Relaxed structures from a DFT study of Ni(EtCp)2 adsorbed on Ni/Si-terminated NiSi(111)

They can include metastable forms and reference structures, such as a clean host or a free molecule. Learned potentials proposed many of the starting structures, and made any amorphous part.

A slab (C14H18Ni57Si64), relaxed in rev-vdW-DF2 with the first 68 atoms held:
153
Lattice="12.7812 0 0 -2.3901 12.0786 0 0 0 27.5" pbc="T T F"
Si 12.391 1.375 6
Si 5.402 4.395 6
Si 11.195 7.415 6
Si 4.207 10.434 6
Ni 7.761 0.351 6.214
Ni 0.773 3.371 6.214
Ni 6.566 6.391 6.214
Ni -0.422 9.41 6.214
Si 2.795 2.331 6.349
Si 8.588 5.351 6.349
Si 1.6 8.37 6.349
Si 7.393 11.39 6.349
Si 8.068 2.721 6.425
Si 1.08 5.741 6.425
Si 6.873 8.76 6.425
Si -0.115 11.78 6.425
Ni 10.09 1.681 6.56
Ni 3.102 4.701 6.56
Ni 8.895 7.721 6.56
Ni 1.907 10.74 6.56
Si 5.46 0.657 6.774
Si 11.253 3.677 6.774
Si 4.265 6.697 6.774
Si 10.058 9.716 6.774
Ni 4.741 2.824 7.511
Ni 10.534 5.844 7.511
Ni 3.546 8.863 7.511
Ni 9.339 11.883 7.511
Ni 1.213 1.257 7.78
Ni 7.007 4.277 7.78
Ni 0.018 7.296 7.78
Ni 5.811 10.316 7.78
Si 7.483 0.404 8.517
Si 0.494 3.424 8.517
Si 6.288 6.443 8.517
Si -0.701 9.463 8.517
Ni 8.646 2.4 8.731
Ni 1.658 5.42 8.731
Ni 7.451 8.439 8.731
Ni 0.463 11.459 8.731
Si 10.668 1.36 8.866
Si 3.16 1.75 8.942
Si 3.68 4.379 8.866
Si 8.953 4.77 8.942
Si 9.473 7.399 8.866
Si 1.965 7.789 8.942
Si 2.485 10.419 8.866
Si 7.758 10.809 8.942
Ni 5.182 0.71 9.077
Ni 10.975 3.73 9.077
Ni 3.987 6.749 9.077
Ni 9.78 9.769 9.077
Si 6.345 2.706 9.291
Si -0.643 5.725 9.291
Si 5.15 8.745 9.291
Si -1.838 11.765 9.291
Ni -0.167 1.853 10.028
Ni 5.627 4.873 10.028
Ni -1.362 7.892 10.028
Ni 4.432 10.912 10.028
Ni 9.087 0.286 10.296
Ni 2.099 3.305 10.296
Ni 7.892 6.325 10.296
Ni 0.903 9.345 10.296
Si 8.368 2.453 11.033
Si 1.38 5.472 11.033
Si 7.173 8.492 11.033
Si 0.185 11.512 11.033
Ni 3.734 1.42 11.223
Ni 9.523 4.44 11.23
Ni 8.34 10.488 11.237
Ni 2.523 7.485 11.26
Si 5.757 0.371 11.416
Si 11.527 3.365 11.412
Si 4.533 6.405 11.416
Si 10.345 9.431 11.404
Si 11.043 0.742 11.507
Si 4.022 3.796 11.497
Si 9.838 6.801 11.452
Si 2.841 9.845 11.467
Ni 6.051 2.742 11.575
Ni -0.93 5.745 11.572
Ni 4.859 8.787 11.584
Ni -2.096 11.793 11.586
Si 1.445 1.733 11.77
Si 7.235 4.737 11.788
Si 0.235 7.763 11.765
Si 6.056 10.776 11.789
Ni 7.704 0.876 12.55
Ni 0.682 3.916 12.533
Ni 6.477 6.911 12.525
Ni -0.545 9.983 12.631
Ni 8.704 8.304 12.807
Ni 1.747 11.409 12.831
Ni 9.945 2.28 12.852
Ni 2.943 5.377 12.867
Si 3.392 1.377 13.622
Si 9.183 4.326 13.631
Si 8.103 10.387 13.645
Ni 4.503 3.48 13.725
Ni 10.28 6.433 13.673
Si 2.177 7.439 13.669
Ni 3.308 9.52 13.69
Ni 11.611 0.389 13.76
Ni 1.046 1.688 13.935
Si 6.42 2.315 13.94
Si -0.567 5.334 13.948
Ni -0.181 7.612 13.925
Si 5.235 8.367 13.945
Si 10.631 8.781 13.9
Si 11.864 2.828 14.004
Ni 6.829 4.597 13.977
Si 4.909 5.858 14.028
Ni 5.681 10.642 13.978
Si 3.722 11.87 14.004
Si 9.354 0.453 14.22
Si 2.289 3.576 14.229
Si 8.07 6.507 14.229
Si 1.078 9.645 14.229
Si -1.467 11.487 14.211
C 0.529 10.123 16.023
C -0.76 10.994 16.069
H 0.63 1.561 16.261
H 0.377 9.153 16.526
H -1.623 10.448 16.485
H 2.619 10.719 16.724
C 1.557 10.977 16.727
C 2.026 0.107 16.907
C 3.456 0.23 16.91
H 4.046 1.131 17.082
C 1.052 1.197 17.226
H 2.381 2.914 17.379
H 2.4 8.411 17.619
H 0.185 0.765 17.757
C 1.625 2.388 17.985
H 0.833 3.113 18.222
H 2.263 6.725 18.166
H 0.049 7.826 18.437
Ni 0.603 11.215 18.439
C 2.217 7.773 18.497
H 2.102 2.075 18.926
C 0.863 8.073 19.142
H 3.044 7.933 19.204
C 0.678 9.486 19.62
H -1.548 9.732 19.563
C -0.57 10.149 19.794
H 0.72 7.393 20.002
H 2.775 10.22 20.018
C 1.705 10.412 20.043
C -0.315 11.467 20.314
H 1.318 0.136 20.542
C 1.087 11.607 20.508
H 3.99 0.41 20.884

A slab (C14H18Ni57Si64), relaxed in rev-vdW-DF2 with the first 68 atoms held:
153
Lattice="12.7812 0 0 -2.3901 12.0786 0 0 0 27.5" pbc="T T F"
Si 12.391 1.375 6
Si 5.402 4.395 6
Si 11.195 7.415 6
Si 4.207 10.434 6
Ni 7.761 0.351 6.214
Ni 0.773 3.371 6.214
Ni 6.566 6.391 6.214
Ni -0.422 9.41 6.214
Si 2.795 2.331 6.349
Si 8.588 5.351 6.349
Si 1.6 8.37 6.349
Si 7.393 11.39 6.349
Si 8.068 2.721 6.425
Si 1.08 5.741 6.425
Si 6.873 8.76 6.425
Si -0.115 11.78 6.425
Ni 10.09 1.681 6.56
Ni 3.102 4.701 6.56
Ni 8.895 7.721 6.56
Ni 1.907 10.74 6.56
Si 5.46 0.657 6.774
Si 11.253 3.677 6.774
Si 4.265 6.697 6.774
Si 10.058 9.716 6.774
Ni 4.741 2.824 7.511
Ni 10.534 5.844 7.511
Ni 3.546 8.863 7.511
Ni 9.339 11.883 7.511
Ni 1.213 1.257 7.78
Ni 7.007 4.277 7.78
Ni 0.018 7.296 7.78
Ni 5.811 10.316 7.78
Si 7.483 0.404 8.517
Si 0.494 3.424 8.517
Si 6.288 6.443 8.517
Si -0.701 9.463 8.517
Ni 8.646 2.4 8.731
Ni 1.658 5.42 8.731
Ni 7.451 8.439 8.731
Ni 0.463 11.459 8.731
Si 10.668 1.36 8.866
Si 3.16 1.75 8.942
Si 3.68 4.379 8.866
Si 8.953 4.77 8.942
Si 9.473 7.399 8.866
Si 1.965 7.789 8.942
Si 2.485 10.419 8.866
Si 7.758 10.809 8.942
Ni 5.182 0.71 9.077
Ni 10.975 3.73 9.077
Ni 3.987 6.749 9.077
Ni 9.78 9.769 9.077
Si 6.345 2.706 9.291
Si -0.643 5.725 9.291
Si 5.15 8.745 9.291
Si -1.838 11.765 9.291
Ni -0.167 1.853 10.028
Ni 5.627 4.873 10.028
Ni -1.362 7.892 10.028
Ni 4.432 10.912 10.028
Ni 9.087 0.286 10.296
Ni 2.099 3.305 10.296
Ni 7.892 6.325 10.296
Ni 0.903 9.345 10.296
Si 8.368 2.453 11.033
Si 1.38 5.472 11.033
Si 7.173 8.492 11.033
Si 0.185 11.512 11.033
Ni 3.738 1.431 11.235
Ni 9.527 4.441 11.22
Ni 2.537 7.456 11.232
Ni 8.316 10.505 11.257
Si 5.743 0.376 11.392
Si 11.548 3.39 11.417
Si 4.544 6.386 11.418
Si 10.326 9.424 11.418
Si 11.023 0.786 11.475
Si 4.052 3.766 11.505
Si 9.811 6.818 11.501
Si 2.848 9.819 11.451
Ni 6.087 2.738 11.589
Ni -0.939 5.764 11.573
Ni 4.863 8.765 11.571
Ni -2.13 11.808 11.586
Si 1.455 1.72 11.79
Si 7.238 4.759 11.773
Si 0.247 7.758 11.789
Si 6.031 10.779 11.764
Ni 6.476 6.944 12.538
Ni -0.512 9.933 12.527
Ni 7.642 0.91 12.621
Ni 0.712 3.9 12.553
Ni 9.928 2.349 12.832
Ni 1.71 11.324 12.806
Ni 2.962 5.307 12.858
Ni 8.733 8.401 12.876
Si 3.508 1.339 13.64
Si 9.193 4.41 13.609
Si 2.195 7.351 13.633
Ni 11.484 0.47 13.705
Ni 10.297 6.51 13.728
Ni 3.294 9.454 13.673
Si 7.964 10.473 13.658
Ni 4.611 3.428 13.754
Ni 6.845 4.716 13.937
Si -0.567 5.345 13.937
Ni 5.614 10.65 13.931
Si -1.761 11.389 13.947
Si 3.64 11.79 13.874
Ni 1.082 1.586 13.98
Si 11.903 2.815 14.008
Si 4.886 5.851 14.033
Ni -0.158 7.625 13.978
Si 5.234 8.366 13.951
Si 10.702 8.884 14.03
Si 6.674 2.425 14.123
Si 2.358 3.48 14.226
Si 8.078 6.594 14.247
Si 1.084 9.533 14.234
Si 9.252 0.605 14.272
C 7.379 2.02 15.954
C 8.712 1.233 16.055
H 7.489 3.046 16.34
H 9.553 1.874 16.372
H 7.538 10.823 16.454
C 6.415 1.188 16.754
H 5.341 1.386 16.756
C 8.41 0.116 17.032
C 4.601 11.993 17.081
H 4.066 11.083 17.352
C 7.071 11.183 17.394
H 5.515 3.897 17.486
H 5.85 9.391 17.59
H 5.713 5.631 17.806
H 7.887 11.693 17.936
H 7.926 4.539 18.061
C 6.565 9.981 18.185
C 5.768 4.633 18.265
Ni 7.424 1.184 18.469
H 7.398 9.316 18.455
C 7.161 4.385 18.844
H 4.994 4.579 19.044
H 6.06 10.294 19.111
H 9.589 2.783 19.384
C 7.364 3.032 19.466
H 7.372 5.155 19.61
C 8.617 2.391 19.679
C 6.349 2.153 20.003
H 5.278 2.342 19.982
C 8.377 1.132 20.334
H 9.14 0.412 20.621
C 6.978 1.012 20.573
H 6.476 0.173 21.047

A slab (C14H18Ni57Si64), relaxed in rev-vdW-DF2 with the first 68 atoms held:
153
Lattice="12.7812 0 0 -2.3901 12.0786 0 0 0 27.5" pbc="T T F"
Si 12.391 1.375 6
Si 5.402 4.395 6
Si 11.195 7.415 6
Si 4.207 10.434 6
Ni 7.761 0.351 6.214
Ni 0.773 3.371 6.214
Ni 6.566 6.391 6.214
Ni -0.422 9.41 6.214
Si 2.795 2.331 6.349
Si 8.588 5.351 6.349
Si 1.6 8.37 6.349
Si 7.393 11.39 6.349
Si 8.068 2.721 6.425
Si 1.08 5.741 6.425
Si 6.873 8.76 6.425
Si -0.115 11.78 6.425
Ni 10.09 1.681 6.56
Ni 3.102 4.701 6.56
Ni 8.895 7.721 6.56
Ni 1.907 10.74 6.56
Si 5.46 0.657 6.774
Si 11.253 3.677 6.774
Si 4.265 6.697 6.774
Si 10.058 9.716 6.774
Ni 4.741 2.824 7.511
Ni 10.534 5.844 7.511
Ni 3.546 8.863 7.511
Ni 9.339 11.883 7.511
Ni 1.213 1.257 7.78
Ni 7.007 4.277 7.78
Ni 0.018 7.296 7.78
Ni 5.811 10.316 7.78
Si 7.483 0.404 8.517
Si 0.494 3.424 8.517
Si 6.288 6.443 8.517
Si -0.701 9.463 8.517
Ni 8.646 2.4 8.731
Ni 1.658 5.42 8.731
Ni 7.451 8.439 8.731
Ni 0.463 11.459 8.731
Si 10.668 1.36 8.866
Si 3.16 1.75 8.942
Si 3.68 4.379 8.866
Si 8.953 4.77 8.942
Si 9.473 7.399 8.866
Si 1.965 7.789 8.942
Si 2.485 10.419 8.866
Si 7.758 10.809 8.942
Ni 5.182 0.71 9.077
Ni 10.975 3.73 9.077
Ni 3.987 6.749 9.077
Ni 9.78 9.769 9.077
Si 6.345 2.706 9.291
Si -0.643 5.725 9.291
Si 5.15 8.745 9.291
Si -1.838 11.765 9.291
Ni -0.167 1.853 10.028
Ni 5.627 4.873 10.028
Ni -1.362 7.892 10.028
Ni 4.432 10.912 10.028
Ni 9.087 0.286 10.296
Ni 2.099 3.305 10.296
Ni 7.892 6.325 10.296
Ni 0.903 9.345 10.296
Si 8.368 2.453 11.033
Si 1.38 5.472 11.033
Si 7.173 8.492 11.033
Si 0.185 11.512 11.033
Ni 3.725 1.423 11.224
Ni 9.52 4.443 11.228
Ni 8.325 10.482 11.224
Ni 2.526 7.482 11.262
Si 5.749 0.376 11.405
Si 11.53 3.379 11.415
Si 4.536 6.4 11.422
Si 10.338 9.42 11.421
Si 11.019 0.767 11.492
Si 4.022 3.794 11.498
Si 9.82 6.811 11.481
Si 2.845 9.845 11.452
Ni 6.049 2.748 11.573
Ni -0.937 5.761 11.577
Ni 4.858 8.781 11.576
Ni -2.127 11.799 11.577
Si 1.439 1.725 11.8
Si 7.233 4.743 11.793
Si 0.238 7.756 11.765
Si 6.04 10.785 11.791
Ni 7.686 0.891 12.541
Ni 0.693 3.904 12.537
Ni 6.486 6.92 12.529
Ni -0.513 9.954 12.575
Ni 1.764 11.4 12.817
Ni 9.934 2.325 12.856
Ni 2.942 5.358 12.871
Ni 8.731 8.362 12.852
Si 3.413 1.365 13.624
Si 9.199 4.376 13.63
Si 8.02 10.425 13.625
Ni 11.496 0.459 13.726
Ni 4.506 3.479 13.728
Ni 10.291 6.481 13.71
Si 2.181 7.418 13.661
Ni 3.322 9.504 13.668
Si 6.438 2.34 13.94
Si -0.566 5.339 13.944
Ni -0.169 7.62 13.94
Si 5.253 8.374 13.928
Si -1.738 11.418 13.949
Ni 1.053 1.615 13.997
Si 11.889 2.832 14.017
Ni 6.84 4.622 13.985
Si 4.907 5.86 14.031
Si 10.679 8.857 14
Ni 5.653 10.659 13.983
Si 3.709 11.887 13.992
Si 8.073 6.542 14.243
Si 1.091 9.621 14.201
Si 9.273 0.505 14.252
Si 2.284 3.537 14.256
C 0.956 10.054 16.113
H 0.618 11.101 16.156
H 3.173 10.396 16.581
H 3.731 7.003 16.723
C 2.289 9.777 16.733
H -0.961 9.064 16.888
C 0.129 9.08 16.888
H 4.682 0.579 17.113
H 5.076 9.087 17.076
H 3.946 2.188 17.224
C 2.323 8.462 17.288
C 0.949 8.036 17.39
C 3.531 7.64 17.608
H 2.215 0.511 17.798
C 4.233 1.303 17.811
H 0.607 7.079 17.78
C 4.785 8.451 17.926
H 5.631 7.782 18.137
H 3.291 6.947 18.433
C 3.016 0.72 18.529
H 5.014 1.612 18.522
Ni 1.276 9.637 18.569
H 4.629 9.098 18.803
H 2.596 1.486 19.206
C 0.896 11.557 19.332
H -1.151 10.683 19.595
H 3.13 11.52 19.591
C -0.083 10.626 19.799
C 2.163 11.067 19.802
C 0.566 9.611 20.591
C 1.951 9.89 20.599
H 0.073 8.772 21.075
H 2.726 9.305 21.088

A slab (C14H18Ni57Si64), relaxed in rev-vdW-DF2 with the first 68 atoms held:
153
Lattice="12.7812 0 0 -2.3901 12.0786 0 0 0 27.5" pbc="T T F"
Si 12.391 1.375 6
Si 5.402 4.395 6
Si 11.195 7.415 6
Si 4.207 10.434 6
Ni 7.761 0.351 6.214
Ni 0.773 3.371 6.214
Ni 6.566 6.391 6.214
Ni -0.422 9.41 6.214
Si 2.795 2.331 6.349
Si 8.588 5.351 6.349
Si 1.6 8.37 6.349
Si 7.393 11.39 6.349
Si 8.068 2.721 6.425
Si 1.08 5.741 6.425
Si 6.873 8.76 6.425
Si -0.115 11.78 6.425
Ni 10.09 1.681 6.56
Ni 3.102 4.701 6.56
Ni 8.895 7.721 6.56
Ni 1.907 10.74 6.56
Si 5.46 0.657 6.774
Si 11.253 3.677 6.774
Si 4.265 6.697 6.774
Si 10.058 9.716 6.774
Ni 4.741 2.824 7.511
Ni 10.534 5.844 7.511
Ni 3.546 8.863 7.511
Ni 9.339 11.883 7.511
Ni 1.213 1.257 7.78
Ni 7.007 4.277 7.78
Ni 0.018 7.296 7.78
Ni 5.811 10.316 7.78
Si 7.483 0.404 8.517
Si 0.494 3.424 8.517
Si 6.288 6.443 8.517
Si -0.701 9.463 8.517
Ni 8.646 2.4 8.731
Ni 1.658 5.42 8.731
Ni 7.451 8.439 8.731
Ni 0.463 11.459 8.731
Si 10.668 1.36 8.866
Si 3.16 1.75 8.942
Si 3.68 4.379 8.866
Si 8.953 4.77 8.942
Si 9.473 7.399 8.866
Si 1.965 7.789 8.942
Si 2.485 10.419 8.866
Si 7.758 10.809 8.942
Ni 5.182 0.71 9.077
Ni 10.975 3.73 9.077
Ni 3.987 6.749 9.077
Ni 9.78 9.769 9.077
Si 6.345 2.706 9.291
Si -0.643 5.725 9.291
Si 5.15 8.745 9.291
Si -1.838 11.765 9.291
Ni -0.167 1.853 10.028
Ni 5.627 4.873 10.028
Ni -1.362 7.892 10.028
Ni 4.432 10.912 10.028
Ni 9.087 0.286 10.296
Ni 2.099 3.305 10.296
Ni 7.892 6.325 10.296
Ni 0.903 9.345 10.296
Si 8.368 2.453 11.033
Si 1.38 5.472 11.033
Si 7.173 8.492 11.033
Si 0.185 11.512 11.033
Ni 3.731 1.422 11.218
Ni 9.522 4.441 11.231
Ni 2.545 7.467 11.21
Ni 8.336 10.482 11.213
Si 5.742 0.361 11.415
Si 11.534 3.374 11.415
Si 4.557 6.407 11.407
Si 10.341 9.429 11.429
Si 11.03 0.753 11.479
Si 4.033 3.787 11.486
Si 9.829 6.809 11.451
Si 2.841 9.834 11.489
Ni 6.054 2.737 11.571
Ni -0.927 5.75 11.571
Ni 4.861 8.788 11.579
Ni -2.107 11.794 11.591
Si 1.445 1.735 11.769
Si 7.227 4.742 11.795
Si 0.26 7.759 11.755
Si 6.055 10.782 11.795
Ni 7.684 0.886 12.547
Ni 0.69 3.919 12.533
Ni 6.491 6.928 12.543
Ni -0.577 9.977 12.687
Ni 9.936 2.31 12.834
Ni 2.965 5.356 12.839
Ni 8.737 8.333 12.837
Ni 1.745 11.397 12.851
Si 3.391 1.387 13.61
Si 9.181 4.347 13.627
Si 2.247 7.393 13.613
Si 8.061 10.419 13.605
Ni 11.559 0.456 13.698
Ni 4.518 3.488 13.721
Ni 10.299 6.438 13.663
Ni 3.329 9.523 13.727
Ni 1.055 1.726 13.942
Si 6.442 2.346 13.943
Ni -0.118 7.579 13.914
Si 5.278 8.399 13.948
Si 11.864 2.841 14.025
Ni 6.846 4.628 13.991
Si -0.568 5.325 13.957
Si 4.913 5.869 14.016
Ni 5.664 10.678 13.981
Si 3.711 11.897 14.011
Si 10.656 8.715 14.057
Si -1.544 11.569 14.108
Si 9.328 0.491 14.219
Si 2.306 3.593 14.233
Si 8.102 6.545 14.25
Si 1.121 9.521 14.17
C 10.502 9.424 15.885
C -1.747 10.874 15.977
H 9.431 9.33 16.132
H 3.302 0.083 16.182
H 10.279 11.59 16.342
H 1.299 1.471 16.83
C -1.374 8.659 16.809
H -1.434 7.572 16.903
C -0.546 10.789 16.883
C -0.183 9.414 17.069
C 0.368 11.953 17.128
H 8.161 10.983 17.215
H 0.787 9.034 17.395
H 6.543 10.32 17.513
C 2.047 1.152 17.573
H 2.765 1.979 17.684
H 1.135 11.661 17.864
C 7.484 10.611 18.001
H 8.202 8.567 18.077
Ni -1.506 9.817 18.416
H 1.534 1.002 18.535
H 7.266 11.452 18.677
C 8.095 9.431 18.756
H 9.621 11.951 19.327
C 9.423 9.719 19.397
H 7.39 9.098 19.541
C 10.03 10.988 19.622
H 10.167 7.653 19.897
C 10.331 8.729 19.927
C -1.494 10.783 20.294
C -1.33 9.388 20.515
H -0.803 11.564 20.6
H -0.482 8.907 20.994
